Relaxed surfaces of CdC2O2N2H6I2 (P-1)

Miller indices refer to the conventional cell with roughly a = 4.3 Å, b = 7.9 Å, c = 8.4 Å, alpha = 115.2°, beta = 95.0°, gamma = 92.1°. A slab's termination, or an adsorbate's site, needn't be the most stable one. Unless it was free, the lattice is the bulk crystal's, which may come from another functional.

A (010) slab (4 C, 2 Cd, 12 H, 4 I, 4 N and 4 O atoms), relaxed in r2SCAN+rVV10:
30
Lattice="4.1691 0 0 0.8209 8.1946 0 0 0 25.3353" pbc="T T F"
I 1.354 3.793 7.269
H 1.464 6.859 7.333
H 0.644 0.984 7.461
N 0.809 7.297 7.96
C 4.118 0.416 8.091
H 4.404 6.685 8.549
O 3.346 1.004 8.874
Cd 3.407 3.354 9.279
O 3.407 5.673 9.744
H 3.189 8.177 10.176
C 2.833 6.231 10.704
N 2.748 7.538 10.841
I 1.259 2.882 11.349
H 2.347 5.641 11.49
H 2.288 7.921 11.655
H 3.895 2.102 13.68
H 3.836 4.382 13.845
I 0.755 7.141 13.987
N 3.435 2.485 14.495
C 3.35 3.792 14.632
H 2.994 1.846 15.159
O 2.776 4.35 15.591
Cd 2.776 6.669 16.057
O 2.016 0.824 16.462
H 1.779 3.338 16.786
C 1.244 1.413 17.244
N 1.205 2.726 17.376
H 0.549 0.844 17.874
H 0.549 3.164 18.002
I 0.66 6.23 18.066

A (110) slab (8 C, 4 Cd, 24 H, 8 I, 8 N and 8 O atoms), relaxed in r2SCAN+rVV10 with the first 30 atoms held:
60
Lattice="8.2356 0 0 2.8372 8.3925 0 0 0 24.8883" pbc="T T F"
I 8.087 2.247 10.448
H 9.586 7.625 10.624
H 2.626 4.082 10.735
O 9.71 5.586 10.692
C 10.215 6.73 10.708
H 2.961 2.368 10.828
N 3.303 3.318 10.793
Cd 7.404 5.137 10.815
N 3.27 6.956 10.838
H 3.612 7.906 10.803
C 4.594 3.543 10.923
O 5.099 4.688 10.939
H 3.948 6.191 10.896
H 5.223 2.649 11.007
I 6.721 8.027 11.183
I 7.672 4.815 13.705
H 6.334 1.801 13.881
O 9.295 8.155 13.95
C 6.963 0.906 13.965
H 10.446 6.651 13.993
N 8.253 1.132 14.096
H 8.595 2.082 14.06
H 2.546 4.936 14.086
N 2.888 5.886 14.05
Cd 6.989 7.705 14.073
H 0.695 0.367 14.153
C 4.178 6.112 14.181
O 4.683 7.256 14.196
H 4.807 5.217 14.265
I 3.469 2.203 14.441
I 8.295 0.226 6.508
H 9.882 5.401 7.289
C 2.283 4.519 7.428
H 3.201 0.131 7.503
H 2.906 1.851 7.522
O 1.793 3.374 7.478
N 3.573 4.769 7.543
H 3.901 5.72 7.462
N 3.565 1.069 7.568
H 4.256 4.018 7.648
H 5.483 0.36 7.67
C 4.864 1.266 7.66
O 5.388 2.399 7.723
Cd 7.755 2.677 7.652
I 7.071 5.484 7.876
I 7.322 7.358 17.013
H 7.3 0.432 17.241
Cd 3.801 1.773 17.236
O 6.168 2.05 17.166
C 6.693 3.184 17.228
H 6.073 4.089 17.218
N 7.992 3.381 17.32
N 10.82 8.073 17.345
O 1.527 1.076 17.41
H 8.65 2.599 17.366
H 8.355 4.319 17.385
H 10.493 7.122 17.427
C 3.875 8.323 17.46
H 4.511 7.441 17.599
I 3.261 4.224 18.38
